Relaxed structures from a DFT study of Pd on Al's site in AlN (P63mc)

They can include metastable forms and reference structures, such as a clean host or a free molecule. Learned potentials proposed many of the starting structures, and made any amorphous part.

A periodic cell (Al149N150Pd, charge -1, net moment 2 μB), relaxed in HSE06:
300
Lattice="15.5237 0 0 -7.7618 13.4439 0 0 0 14.9044" pbc="T T T"
Al 3.104 1.794 0
Al -1.55 4.485 0
Al 1.553 4.481 0
Al 4.655 4.481 0
Al 7.758 4.485 0
Al -0.002 7.166 0
Al 6.21 7.166 0
Al -6.206 12.549 0
Al -3.11 12.549 0
Pd 3.104 12.548 0.161
N -0.003 1.791 1.899
N 3.104 1.794 1.899
N 6.211 1.791 1.899
N 9.316 1.796 1.903
N 12.416 1.796 1.903
N -1.55 4.483 1.899
N 1.553 4.481 1.899
N 4.655 4.481 1.899
N 7.758 4.483 1.899
N 10.866 4.483 1.897
N -3.105 7.17 1.898
N -0.001 7.167 1.899
N 3.104 7.173 1.899
N 6.209 7.167 1.899
N 9.313 7.17 1.898
N -4.658 9.859 1.898
N -1.554 9.858 1.897
N 1.548 9.859 1.903
N 4.66 9.859 1.903
N 7.762 9.858 1.897
N -6.207 12.549 1.899
N -3.109 12.549 1.899
N -0.003 12.544 1.903
N 6.211 12.544 1.903
N 3.104 12.548 2.342
Al 1.55 0.897 2.482
Al 4.658 0.897 2.482
Al 7.769 0.892 2.486
Al 10.866 0.92 2.548
Al 13.963 0.892 2.486
Al -0.001 3.584 2.482
Al 3.104 3.585 2.484
Al 6.209 3.584 2.482
Al 9.312 3.586 2.482
Al 12.42 3.586 2.482
Al -1.553 6.274 2.483
Al 1.553 6.275 2.482
Al 4.656 6.275 2.482
Al 7.761 6.274 2.483
Al 10.866 6.273 2.481
Al -3.105 8.963 2.481
Al -0.001 8.961 2.482
Al 3.104 8.972 2.486
Al 6.209 8.961 2.482
Al 9.313 8.963 2.481
Al 1.531 11.64 2.548
Al 4.677 11.64 2.548
Al -4.658 11.652 2.483
Al -1.555 11.652 2.482
Al 7.763 11.652 2.482
N 1.554 0.897 4.381
N 4.655 0.897 4.381
N 7.76 0.897 4.388
N 13.972 0.897 4.388
N 10.866 0.957 4.445
N 0.001 3.586 4.381
N 3.104 3.585 4.382
N 6.207 3.586 4.381
N 9.308 3.596 4.382
N 12.424 3.596 4.382
N -1.554 6.275 4.381
N 1.551 6.272 4.381
N 4.657 6.272 4.381
N 7.762 6.275 4.381
N 10.866 6.276 4.38
N -3.107 8.962 4.38
N -0.008 8.952 4.382
N 3.104 8.961 4.388
N 6.216 8.952 4.382
N 9.315 8.962 4.38
N 1.5 11.621 4.445
N 4.709 11.621 4.445
N -4.658 11.65 4.381
N -1.565 11.651 4.382
N 7.774 11.651 4.382
Al 3.104 12.548 4.869
Al 0.001 1.793 4.966
Al 3.104 1.793 4.968
Al 6.207 1.793 4.966
Al 9.304 1.808 4.986
Al 12.427 1.808 4.986
Al -1.551 4.485 4.967
Al 1.552 4.481 4.968
Al 4.656 4.481 4.968
Al 7.759 4.485 4.967
Al 10.866 4.483 4.965
Al -3.106 7.17 4.967
Al -0.003 7.166 4.967
Al 3.104 7.169 4.966
Al 6.211 7.166 4.967
Al 9.314 7.17 4.967
Al 1.543 9.843 4.986
Al 4.666 9.843 4.986
Al -4.658 9.859 4.967
Al -1.554 9.858 4.965
Al 7.762 9.858 4.965
Al -6.206 12.548 4.967
Al -3.11 12.548 4.967
Al -0.019 12.548 4.986
Al 6.227 12.548 4.986
N 3.104 12.548 6.824
N 0.006 1.797 6.863
N 3.104 1.794 6.865
N 6.202 1.797 6.863
N 9.301 1.803 6.877
N 12.431 1.803 6.877
N -1.55 4.484 6.865
N 1.553 4.481 6.865
N 4.656 4.481 6.865
N 7.758 4.484 6.865
N 10.866 4.484 6.863
N -3.106 7.17 6.866
N -0.002 7.166 6.865
N 3.104 7.162 6.863
N 6.21 7.166 6.865
N 9.314 7.17 6.866
N 1.549 9.843 6.877
N 4.659 9.843 6.877
N -4.658 9.859 6.866
N -1.555 9.858 6.863
N 7.764 9.858 6.863
N -6.206 12.549 6.865
N -3.109 12.549 6.865
N -0.015 12.553 6.877
N 6.224 12.553 6.877
Al 10.866 0.89 7.419
Al 1.557 11.655 7.419
Al 4.651 11.655 7.419
Al 1.553 0.897 7.452
Al 4.655 0.897 7.452
Al 7.754 0.9 7.452
Al 13.978 0.9 7.452
Al 0 3.586 7.452
Al 3.104 3.585 7.452
Al 6.208 3.586 7.452
Al 9.312 3.591 7.454
Al 12.419 3.591 7.454
Al -1.553 6.274 7.453
Al 1.551 6.273 7.452
Al 4.657 6.273 7.452
Al 7.761 6.274 7.453
Al 10.866 6.274 7.453
Al -3.106 8.963 7.453
Al -0.005 8.959 7.454
Al 3.104 8.955 7.452
Al 6.213 8.959 7.454
Al 9.314 8.963 7.453
Al -1.558 11.65 7.454
Al 7.766 11.65 7.454
Al -4.658 11.651 7.453
N 1.553 0.897 9.349
N 4.655 0.897 9.349
N 7.754 0.901 9.34
N 10.866 0.899 9.322
N 13.978 0.901 9.34
N 0 3.586 9.349
N 6.208 3.586 9.349
N 9.313 3.593 9.346
N 12.418 3.593 9.346
N 1.551 6.273 9.349
N 4.657 6.273 9.349
N -0.008 8.959 9.346
N 3.104 8.954 9.34
N 6.216 8.959 9.346
N -1.56 11.648 9.346
N 1.549 11.65 9.322
N 4.659 11.65 9.322
N 7.768 11.648 9.346
N 3.104 3.585 9.35
N -1.554 6.274 9.35
N 7.762 6.274 9.35
N 10.866 6.275 9.35
N -3.107 8.962 9.35
N 9.315 8.962 9.35
N -4.658 11.651 9.35
Al -0.001 1.793 9.938
Al 3.104 1.792 9.937
Al 6.209 1.793 9.938
Al 9.313 1.792 9.916
Al 12.419 1.792 9.916
Al -1.553 4.481 9.938
Al 1.551 4.482 9.937
Al 4.657 4.482 9.937
Al 7.762 4.481 9.938
Al 10.866 4.481 9.939
Al -3.105 7.17 9.938
Al -0.001 7.171 9.938
Al 3.104 7.17 9.938
Al 6.209 7.171 9.938
Al 9.314 7.17 9.938
Al -4.658 9.859 9.938
Al -1.553 9.859 9.939
Al 1.552 9.859 9.916
Al 4.656 9.859 9.916
Al 7.761 9.859 9.939
Al -6.21 12.547 9.938
Al -3.105 12.547 9.938
Al -0.001 12.549 9.916
Al 3.104 12.548 9.905
Al 6.209 12.549 9.916
N 0.003 1.795 11.834
N 3.104 1.793 11.834
N 6.206 1.795 11.834
N 9.303 1.797 11.802
N 12.429 1.797 11.802
N -1.552 4.482 11.833
N 1.552 4.481 11.834
N 4.656 4.481 11.834
N 7.76 4.482 11.833
N 10.866 4.48 11.835
N -3.106 7.17 11.835
N -0.001 7.169 11.833
N 3.104 7.166 11.834
N 6.209 7.169 11.833
N 9.314 7.17 11.835
N 1.553 9.848 11.802
N 4.655 9.848 11.802
N -4.658 9.859 11.835
N -1.552 9.859 11.835
N 7.76 9.859 11.835
N -6.209 12.548 11.833
N -3.107 12.548 11.833
N 3.104 12.548 11.788
N -0.009 12.555 11.802
N 6.218 12.555 11.802
Al 1.551 0.896 12.421
Al 4.657 0.896 12.421
Al 7.767 0.893 12.41
Al 10.866 0.895 12.39
Al 13.965 0.893 12.41
Al -0.001 3.584 12.421
Al 3.104 3.585 12.42
Al 6.21 3.584 12.421
Al 9.313 3.576 12.42
Al 12.419 3.576 12.42
Al -1.552 6.273 12.421
Al 1.552 6.275 12.421
Al 4.656 6.275 12.421
Al 7.76 6.273 12.421
Al 10.866 6.271 12.423
Al -3.103 8.964 12.423
Al 0.007 8.967 12.42
Al 3.104 8.969 12.41
Al 6.201 8.967 12.42
Al 9.311 8.964 12.423
Al -4.658 11.652 12.421
Al -1.546 11.656 12.42
Al 1.553 11.652 12.39
Al 4.655 11.652 12.39
Al 7.754 11.656 12.42
N 10.866 1.06 14.226
N 1.41 11.569 14.226
N 4.798 11.57 14.227
N 1.554 0.899 14.319
N 4.654 0.899 14.319
N 7.758 0.898 14.313
N 13.974 0.898 14.313
N 0.003 3.586 14.319
N 3.104 3.585 14.318
N 6.205 3.586 14.319
N 9.301 3.602 14.317
N 12.431 3.602 14.317
N -1.553 6.274 14.318
N 1.553 6.271 14.319
N 4.655 6.271 14.319
N 7.761 6.274 14.318
N 10.866 6.275 14.319
N -0.009 8.943 14.317
N 6.217 8.943 14.317
N -3.106 8.962 14.319
N 3.104 8.959 14.313
N 9.315 8.962 14.319
N -4.658 11.652 14.318
N -1.574 11.654 14.317
N 7.782 11.654 14.317
Al -0.004 1.791 14.902
Al 6.212 1.791 14.902
Al 9.315 1.798 14.901
Al 12.417 1.798 14.901
Al 10.866 4.477 14.899
Al -3.105 7.17 14.903
Al 3.104 7.174 14.902
Al 9.313 7.17 14.903
Al -4.658 9.86 14.903
Al -1.549 9.861 14.899
Al 1.546 9.858 14.901
Al 4.662 9.858 14.901
Al 7.757 9.861 14.899
Al -0.005 12.544 14.901
Al 6.213 12.544 14.901

A periodic cell (Al149N150Pd, charge +1, net moment 2 μB), relaxed in DD-r2SCAN (23.6% exact exchange):
300
Lattice="15.468 0 0 -7.734 13.3956 0 0 0 14.8518" pbc="T T T"
Al 0.012 1.794 0
Al 3.092 1.789 0
Al 6.172 1.794 0
Al 9.23 1.834 0.019
Al 12.423 1.834 0.019
Al -1.539 4.478 0.002
Al 1.548 4.464 0
Al 4.636 4.464 0
Al 7.723 4.478 0.002
Al 10.826 4.474 0
Al -3.096 7.145 -0.001
Al -0.007 7.13 0.002
Al 3.092 7.129 0
Al 6.192 7.13 0.002
Al 9.281 7.145 -0.001
Al -4.642 9.822 -0.001
Al -1.556 9.819 0
Al 1.529 9.757 0.019
Al 4.656 9.757 0.019
Al 7.74 9.819 0
Al -6.173 12.505 0.002
Al -3.11 12.505 0.002
Al -0.068 12.522 0.019
Al 6.252 12.522 0.019
N 0 1.787 1.891
N 3.092 1.787 1.89
N 6.184 1.787 1.891
N 9.269 1.794 1.896
N 12.383 1.794 1.896
N -1.545 4.467 1.892
N 1.546 4.465 1.89
N 4.638 4.465 1.89
N 7.73 4.467 1.892
N 10.826 4.465 1.892
N -3.094 7.144 1.89
N -0.002 7.141 1.892
N 3.092 7.143 1.891
N 6.186 7.141 1.892
N 9.279 7.144 1.89
N -4.642 9.824 1.89
N -1.547 9.824 1.892
N 1.544 9.811 1.896
N 4.641 9.811 1.896
N 7.732 9.824 1.892
N -6.185 12.504 1.892
N -3.098 12.504 1.892
N -0.013 12.508 1.896
N 3.092 12.503 1.87
N 6.198 12.508 1.896
Al 1.549 0.895 2.478
Al 4.636 0.895 2.478
Al 7.723 0.899 2.488
Al 10.826 0.94 2.466
Al 13.929 0.899 2.488
Al 0.002 3.574 2.478
Al 3.092 3.572 2.477
Al 6.183 3.574 2.478
Al 9.275 3.586 2.483
Al 12.377 3.586 2.483
Al 1.545 6.248 2.478
Al 4.639 6.248 2.478
Al -1.549 6.252 2.479
Al 7.734 6.252 2.479
Al 10.826 6.254 2.476
Al -3.097 8.929 2.476
Al -0.011 8.92 2.483
Al 3.092 8.92 2.488
Al 6.196 8.92 2.483
Al 9.282 8.929 2.476
Al -4.642 11.608 2.479
Al -1.562 11.606 2.483
Al 1.505 11.587 2.466
Al 4.679 11.587 2.466
Al 7.746 11.606 2.483
N 10.826 0.884 4.349
N 1.553 11.614 4.349
N 4.631 11.614 4.349
N 1.545 0.893 4.367
N 4.639 0.893 4.367
N 7.733 0.893 4.373
N 13.92 0.893 4.373
N -0.001 3.572 4.367
N 3.092 3.572 4.366
N 6.186 3.572 4.367
N 9.28 3.571 4.37
N 12.372 3.571 4.37
N -1.548 6.252 4.368
N 1.546 6.252 4.367
N 4.639 6.252 4.367
N 7.733 6.252 4.368
N 10.826 6.251 4.366
N -3.095 8.931 4.366
N -0.001 8.932 4.37
N 3.092 8.931 4.373
N 6.185 8.932 4.37
N 9.279 8.931 4.366
N -4.642 11.61 4.368
N -1.547 11.61 4.37
N 7.731 11.61 4.37
Al 0.002 1.788 4.954
Al 3.092 1.787 4.952
Al 6.182 1.788 4.954
Al 9.278 1.787 4.954
Al 12.374 1.787 4.954
Al -1.546 4.466 4.954
Al 1.546 4.465 4.952
Al 4.638 4.465 4.952
Al 7.731 4.466 4.954
Al 10.826 4.469 4.954
Al -3.096 7.145 4.952
Al -0.001 7.143 4.954
Al 3.092 7.14 4.954
Al 6.186 7.143 4.954
Al 9.28 7.145 4.952
Al -4.642 9.823 4.952
Al -1.551 9.822 4.954
Al 1.546 9.823 4.954
Al 4.639 9.823 4.954
Al 7.735 9.822 4.954
Al -6.187 12.504 4.954
Al -3.097 12.504 4.954
Al -0.002 12.504 4.954
Al 3.092 12.503 4.961
Al 6.187 12.504 4.954
N -0.002 1.786 6.843
N 3.092 1.786 6.842
N 6.186 1.786 6.843
N 9.285 1.783 6.845
N 12.368 1.783 6.845
N -1.548 4.465 6.842
N 1.546 4.465 6.842
N 4.639 4.465 6.842
N 7.733 4.465 6.842
N 10.826 4.466 6.842
N -3.095 7.145 6.841
N -0.001 7.145 6.842
N 3.092 7.145 6.843
N 6.185 7.145 6.842
N 9.28 7.145 6.841
N -4.642 9.823 6.841
N -1.549 9.823 6.842
N 1.546 9.83 6.845
N 4.639 9.83 6.845
N 7.733 9.823 6.842
N -6.189 12.503 6.842
N -3.094 12.503 6.842
N 0.004 12.5 6.845
N 3.092 12.503 6.849
N 6.18 12.5 6.845
Al 1.547 0.894 7.426
Al 4.638 0.894 7.426
Al 7.731 0.894 7.424
Al 10.826 0.892 7.44
Al 13.921 0.894 7.424
Al 0 3.573 7.426
Al 3.092 3.572 7.426
Al 6.185 3.573 7.426
Al 9.28 3.575 7.424
Al 12.373 3.575 7.424
Al -1.549 6.252 7.425
Al 1.545 6.25 7.426
Al 4.639 6.25 7.426
Al 7.733 6.252 7.425
Al 10.826 6.253 7.426
Al -3.096 8.93 7.426
Al -0.004 8.93 7.424
Al 3.092 8.929 7.424
Al 6.188 8.93 7.424
Al 9.281 8.93 7.426
Al -4.642 11.609 7.425
Al -1.55 11.608 7.424
Al 1.547 11.61 7.44
Al 4.638 11.61 7.44
Al 7.735 11.608 7.424
N 1.546 0.893 9.316
N 4.639 0.893 9.316
N 7.731 0.894 9.315
N 10.826 0.887 9.343
N 13.922 0.894 9.315
N -0.001 3.573 9.316
N 3.092 3.572 9.316
N 6.185 3.573 9.316
N 9.28 3.574 9.315
N 12.373 3.574 9.315
N -1.549 6.252 9.315
N 1.545 6.251 9.316
N 4.639 6.251 9.316
N 7.733 6.252 9.315
N 10.826 6.252 9.317
N -3.095 8.93 9.317
N -0.003 8.93 9.315
N 3.092 8.928 9.315
N 6.187 8.93 9.315
N 9.28 8.93 9.317
N -4.642 11.609 9.315
N -1.549 11.609 9.315
N 1.551 11.613 9.343
N 4.633 11.613 9.343
N 7.734 11.609 9.315
Al 0.003 1.789 9.899
Al 3.092 1.787 9.899
Al 6.181 1.789 9.899
Al 9.27 1.794 9.895
Al 12.382 1.794 9.895
Al -1.546 4.468 9.897
Al 1.546 4.465 9.899
Al 4.638 4.465 9.899
Al 7.731 4.468 9.897
Al 10.826 4.468 9.899
Al -3.095 7.145 9.899
Al -0.002 7.142 9.897
Al 3.092 7.14 9.899
Al 6.187 7.142 9.897
Al 9.28 7.145 9.899
Al -4.642 9.823 9.899
Al -1.55 9.822 9.899
Al 1.544 9.812 9.895
Al 4.641 9.812 9.895
Al 7.735 9.822 9.899
Al -6.186 12.503 9.897
Al -3.098 12.503 9.897
Al -0.012 12.507 9.895
Al 3.092 12.503 9.924
Al 6.197 12.507 9.895
N 0.001 1.788 11.792
N 3.092 1.787 11.791
N 6.183 1.788 11.792
N 9.268 1.795 11.786
N 12.384 1.795 11.786
N -1.545 4.468 11.788
N 1.546 4.465 11.791
N 4.638 4.465 11.791
N 7.729 4.468 11.788
N 10.826 4.465 11.792
N -3.095 7.144 11.791
N -0.002 7.14 11.788
N 3.092 7.141 11.792
N 6.186 7.14 11.788
N 9.279 7.144 11.791
N -4.642 9.824 11.791
N -1.548 9.824 11.792
N 1.544 9.81 11.786
N 4.641 9.81 11.786
N 7.732 9.824 11.792
N -6.185 12.505 11.788
N -3.099 12.505 11.788
N -0.014 12.508 11.786
N 6.198 12.508 11.786
N 3.092 12.503 11.897
Al 10.826 0.944 12.344
Al 1.502 11.585 12.344
Al 4.683 11.584 12.344
Al 1.549 0.894 12.373
Al 4.636 0.894 12.373
Al 7.724 0.898 12.372
Al 13.928 0.898 12.372
Al 0.001 3.575 12.373
Al 3.092 3.572 12.374
Al 6.183 3.575 12.373
Al 9.274 3.585 12.373
Al 12.379 3.585 12.373
Al 1.544 6.248 12.373
Al 4.64 6.248 12.373
Al -1.549 6.252 12.372
Al 7.733 6.252 12.372
Al 10.826 6.254 12.375
Al -3.097 8.929 12.375
Al -0.009 8.919 12.373
Al 3.092 8.921 12.372
Al 6.194 8.919 12.373
Al 9.282 8.929 12.375
Al -4.642 11.609 12.372
Al -1.562 11.609 12.373
Al 7.747 11.608 12.373
N 10.826 1.085 14.242
N 1.379 11.514 14.242
N 4.805 11.514 14.242
N 1.548 0.893 14.267
N 4.636 0.893 14.267
N 7.727 0.897 14.268
N 13.925 0.897 14.268
N 0 3.575 14.267
N 3.092 3.572 14.266
N 6.184 3.575 14.267
N 9.269 3.595 14.265
N 12.383 3.595 14.265
N 1.544 6.249 14.267
N 4.64 6.249 14.267
N -1.55 6.253 14.264
N 7.735 6.253 14.264
N 10.826 6.254 14.266
N -3.098 8.929 14.266
N -0.016 8.91 14.265
N 3.092 8.924 14.268
N 6.201 8.91 14.265
N 9.282 8.929 14.266
N -4.642 11.607 14.264
N -1.573 11.607 14.265
N 7.758 11.607 14.265
Pd 3.092 12.503 14.73

A periodic cell (Al149N150Pd, net moment 3 μB), relaxed in DD-r2SCAN (23.6% exact exchange):
300
Lattice="15.468 0 0 -7.734 13.3956 0 0 0 14.8518" pbc="T T T"
Al 0.003 1.789 -0.001
Al 3.092 1.788 0
Al 6.181 1.789 -0.001
Al 9.256 1.816 0.008
Al 12.396 1.816 0.008
Al -1.542 4.473 0.001
Al 1.547 4.464 0
Al 4.637 4.464 0
Al 7.726 4.473 0.001
Al -3.095 7.145 -0.001
Al -0.005 7.135 0.001
Al 3.092 7.139 -0.001
Al 6.189 7.135 0.001
Al 9.28 7.145 -0.001
Al -4.642 9.823 -0.001
Al 1.531 9.789 0.008
Al 4.653 9.789 0.008
Al -6.178 12.504 0.001
Al -3.105 12.504 0.001
Al -0.039 12.508 0.008
Al 6.223 12.508 0.008
N -0.002 1.786 1.892
N 3.092 1.787 1.891
N 6.186 1.786 1.892
N 9.278 1.79 1.896
N 12.375 1.79 1.897
N -1.546 4.467 1.893
N 1.546 4.465 1.891
N 4.638 4.465 1.891
N 7.73 4.467 1.893
N 10.826 4.466 1.891
N -3.095 7.144 1.891
N -0.002 7.142 1.893
N 3.092 7.145 1.892
N 6.186 7.142 1.893
N 9.279 7.144 1.891
N -4.642 9.824 1.891
N -1.548 9.823 1.891
N 1.543 9.82 1.896
N 4.641 9.82 1.897
N 7.733 9.823 1.891
N -6.186 12.504 1.893
N -3.097 12.504 1.893
N -0.006 12.502 1.896
N 6.19 12.502 1.896
N 3.092 12.503 2.082
Al 1.546 0.894 2.476
Al 4.638 0.894 2.476
Al 7.733 0.893 2.482
Al 10.826 0.917 2.507
Al 13.919 0.893 2.482
Al 0 3.573 2.476
Al 3.092 3.572 2.476
Al 6.185 3.573 2.476
Al 9.278 3.578 2.478
Al 12.375 3.578 2.479
Al -1.549 6.252 2.477
Al 1.546 6.251 2.476
Al 4.639 6.251 2.476
Al 7.733 6.252 2.477
Al 10.826 6.252 2.474
Al -3.096 8.93 2.474
Al -0.005 8.926 2.479
Al 3.092 8.931 2.482
Al 6.19 8.926 2.479
Al 9.28 8.93 2.474
Al -4.642 11.609 2.477
Al -1.554 11.609 2.479
Al 1.524 11.598 2.507
Al 4.66 11.598 2.507
Al 7.738 11.609 2.479
N 1.546 0.894 4.367
N 4.638 0.894 4.367
N 7.732 0.893 4.372
N 10.826 0.909 4.393
N 13.92 0.893 4.372
N -0.001 3.573 4.367
N 3.092 3.572 4.367
N 6.185 3.573 4.366
N 9.278 3.575 4.369
N 12.374 3.575 4.369
N -1.549 6.252 4.367
N 1.545 6.251 4.367
N 4.639 6.251 4.367
N 7.733 6.252 4.367
N 10.826 6.252 4.365
N -3.096 8.93 4.366
N -0.003 8.928 4.369
N 3.092 8.93 4.372
N 6.188 8.928 4.369
N 9.28 8.93 4.365
N -4.642 11.609 4.367
N -1.552 11.609 4.369
N 1.532 11.602 4.393
N 4.653 11.602 4.393
N 7.736 11.609 4.369
Al 3.092 12.503 4.943
Al 0.001 1.787 4.951
Al 3.092 1.787 4.951
Al 6.184 1.787 4.951
Al 9.276 1.792 4.962
Al 12.377 1.792 4.962
Al -1.547 4.467 4.951
Al 1.546 4.465 4.951
Al 4.639 4.465 4.951
Al 7.731 4.467 4.951
Al 10.826 4.467 4.951
Al -3.096 7.145 4.951
Al -0.002 7.142 4.951
Al 3.092 7.142 4.951
Al 6.186 7.142 4.951
Al 9.28 7.145 4.951
Al -4.642 9.823 4.951
Al -1.55 9.823 4.951
Al 1.542 9.817 4.962
Al 4.642 9.817 4.962
Al 7.734 9.823 4.951
Al -6.186 12.503 4.951
Al -3.097 12.503 4.951
Al -0.008 12.503 4.962
Al 6.193 12.503 4.962
N 0.001 1.788 6.841
N 3.092 1.787 6.841
N 6.183 1.788 6.84
N 9.276 1.789 6.849
N 12.376 1.789 6.849
N -1.547 4.466 6.841
N 1.546 4.465 6.841
N 4.639 4.465 6.841
N 7.731 4.466 6.841
N 10.826 4.467 6.841
N -3.095 7.145 6.841
N -0.002 7.143 6.841
N 3.092 7.141 6.84
N 6.186 7.143 6.841
N 9.28 7.145 6.841
N -4.642 9.823 6.841
N -1.55 9.823 6.841
N 1.544 9.819 6.849
N 4.64 9.82 6.849
N 7.734 9.823 6.841
N -6.187 12.504 6.841
N -3.096 12.503 6.841
N -0.006 12.504 6.849
N 3.092 12.503 6.841
N 6.19 12.504 6.849
Al 1.546 0.894 7.426
Al 4.638 0.894 7.426
Al 7.728 0.896 7.425
Al 10.826 0.893 7.423
Al 13.924 0.896 7.425
Al -0.001 3.573 7.426
Al 3.092 3.572 7.426
Al 6.185 3.573 7.426
Al 9.279 3.577 7.426
Al 12.373 3.577 7.426
Al -1.549 6.252 7.426
Al 1.545 6.25 7.426
Al 4.639 6.25 7.426
Al 7.733 6.252 7.426
Al 10.826 6.252 7.426
Al -3.096 8.93 7.426
Al -0.005 8.928 7.426
Al 3.092 8.926 7.425
Al 6.189 8.928 7.426
Al 9.28 8.93 7.426
Al -4.642 11.609 7.426
Al -1.552 11.608 7.426
Al 1.546 11.61 7.423
Al 4.639 11.61 7.423
Al 7.736 11.608 7.426
N 1.546 0.893 9.316
N 4.638 0.893 9.316
N 7.728 0.896 9.311
N 10.826 0.894 9.317
N 13.925 0.896 9.311
N -0.001 3.573 9.316
N 3.092 3.572 9.317
N 6.185 3.573 9.316
N 9.279 3.577 9.314
N 12.373 3.577 9.314
N -1.549 6.252 9.316
N 1.545 6.251 9.316
N 4.639 6.251 9.316
N 7.733 6.252 9.316
N 10.826 6.252 9.317
N -3.096 8.93 9.317
N -0.006 8.928 9.314
N 3.092 8.925 9.311
N 6.19 8.928 9.314
N 9.28 8.93 9.317
N -4.642 11.609 9.316
N -1.553 11.607 9.314
N 1.545 11.609 9.317
N 4.64 11.609 9.317
N 7.737 11.607 9.314
Al 0.001 1.788 9.901
Al 3.092 1.786 9.901
Al 6.184 1.787 9.901
Al 9.274 1.79 9.889
Al 12.379 1.79 9.889
Al -1.547 4.467 9.9
Al 1.546 4.465 9.901
Al 4.639 4.465 9.901
Al 7.732 4.467 9.9
Al 10.826 4.467 9.901
Al -3.095 7.145 9.901
Al -0.002 7.143 9.9
Al 3.092 7.142 9.901
Al 6.186 7.143 9.9
Al 9.279 7.145 9.901
Al -4.642 9.824 9.901
Al -1.549 9.823 9.901
Al 1.545 9.817 9.889
Al 4.64 9.817 9.889
Al 7.734 9.823 9.901
Al -6.187 12.503 9.9
Al -3.097 12.503 9.9
Al -0.008 12.505 9.889
Al 3.092 12.503 9.897
Al 6.192 12.505 9.889
N 0.002 1.788 11.792
N 3.092 1.787 11.792
N 6.183 1.788 11.792
N 9.268 1.793 11.774
N 12.384 1.793 11.774
N -1.546 4.467 11.79
N 1.546 4.465 11.792
N 4.638 4.465 11.792
N 7.73 4.467 11.79
N 10.826 4.465 11.793
N -3.095 7.144 11.792
N -0.002 7.141 11.79
N 3.092 7.141 11.792
N 6.186 7.141 11.79
N 9.279 7.145 11.792
N -4.642 9.824 11.792
N -1.548 9.824 11.793
N 1.545 9.811 11.774
N 4.639 9.811 11.774
N 7.732 9.824 11.793
N -6.186 12.504 11.79
N -3.098 12.504 11.79
N -0.013 12.509 11.774
N 3.092 12.503 11.802
N 6.197 12.509 11.774
Al 10.826 0.916 12.34
Al 1.526 11.599 12.34
Al 4.658 11.599 12.34
Al 1.547 0.893 12.375
Al 4.638 0.893 12.375
Al 7.731 0.894 12.37
Al 13.921 0.894 12.37
Al -0.001 3.573 12.375
Al 3.092 3.572 12.376
Al 6.185 3.573 12.376
Al 9.276 3.575 12.374
Al 12.376 3.575 12.374
Al -1.548 6.251 12.375
Al 1.545 6.25 12.375
Al 4.639 6.25 12.375
Al 7.733 6.251 12.375
Al 10.826 6.252 12.377
Al -3.095 8.93 12.377
Al -0.002 8.926 12.374
Al 3.092 8.929 12.37
Al 6.186 8.927 12.374
Al 9.28 8.93 12.377
Al -4.642 11.61 12.375
Al -1.552 11.611 12.374
Al 7.736 11.611 12.374
N 10.826 1.074 14.204
N 1.389 11.519 14.204
N 4.796 11.519 14.204
N 1.548 0.894 14.268
N 4.637 0.894 14.268
N 7.729 0.895 14.266
N 13.923 0.895 14.266
N 0.001 3.574 14.268
N 3.092 3.572 14.267
N 6.184 3.574 14.268
N 9.267 3.594 14.266
N 12.385 3.594 14.266
N 1.545 6.249 14.268
N 4.639 6.249 14.268
N -1.549 6.252 14.266
N 7.734 6.252 14.266
N 10.826 6.254 14.268
N -3.097 8.929 14.268
N -0.014 8.91 14.266
N 3.092 8.927 14.266
N 6.198 8.91 14.266
N 9.282 8.929 14.268
N -4.642 11.609 14.266
N -1.573 11.609 14.266
N 7.757 11.609 14.266
Al 10.826 4.469 14.849
Al -1.551 9.822 14.849
Al 7.735 9.822 14.849
Pd 3.092 12.503 14.843
